Relaxed crystal structures

DyCuOSe (P4/nmm), relaxed in r2SCANh:
{"group": "P4/nmm", "origin": 2, "cell": {"a": 3.859, "c": 8.734}, "sites": [["Dy", "2c", 0.25, 0.25, 0.3724], ["Cu", "2a", 0.75, 0.25, 0], ["O", "2b", 0.75, 0.25, 0.5], ["Se", "2c", 0.25, 0.25, 0.8175]]}

LaCuOS (P4/nmm), relaxed in r2SCANh:
{"group": "P4/nmm", "origin": 2, "cell": {"a": 3.98, "c": 8.536}, "sites": [["La", "2c", 0.25, 0.25, 0.3522], ["Cu", "2a", 0.75, 0.25, 0], ["O", "2b", 0.75, 0.25, 0.5], ["S", "2c", 0.25, 0.25, 0.8408]]}

AcCuOS (P4/nmm), relaxed in r2SCANh:
{"group": "P4/nmm", "origin": 2, "cell": {"a": 4.088, "c": 8.702}, "sites": [["Ac", "2c", 0.25, 0.25, 0.3469], ["Cu", "2a", 0.75, 0.25, 0], ["O", "2b", 0.75, 0.25, 0.5], ["S", "2c", 0.25, 0.25, 0.8497]]}

AcCuOSe (P4/nmm), relaxed in r2SCANh:
{"group": "P4/nmm", "origin": 2, "cell": {"a": 4.166, "c": 8.965}, "sites": [["Ac", "2c", 0.25, 0.25, 0.3548], ["Cu", "2a", 0.75, 0.25, 0], ["O", "2b", 0.75, 0.25, 0.5], ["Se", "2c", 0.25, 0.25, 0.8412]]}

BiCuOS (P4/nmm), relaxed in r2SCANh:
{"group": "P4/nmm", "origin": 2, "cell": {"a": 3.85, "c": 8.61}, "sites": [["Bi", "2c", 0.25, 0.25, 0.3531], ["Cu", "2a", 0.75, 0.25, 0], ["O", "2b", 0.75, 0.25, 0.5], ["S", "2c", 0.25, 0.25, 0.8336]]}

YCuOS (P4/nmm), relaxed in r2SCANh:
{"group": "P4/nmm", "origin": 2, "cell": {"a": 3.807, "c": 8.361}, "sites": [["Y", "2c", 0.25, 0.25, 0.3645], ["Cu", "2a", 0.75, 0.25, 0], ["O", "2b", 0.75, 0.25, 0.5], ["S", "2c", 0.25, 0.25, 0.8254]]}

YCuOSe (P4/nmm), relaxed in r2SCANh:
{"group": "P4/nmm", "origin": 2, "cell": {"a": 3.869, "c": 8.746}, "sites": [["Y", "2c", 0.25, 0.25, 0.373], ["Cu", "2a", 0.75, 0.25, 0], ["O", "2b", 0.75, 0.25, 0.5], ["Se", "2c", 0.25, 0.25, 0.818]]}
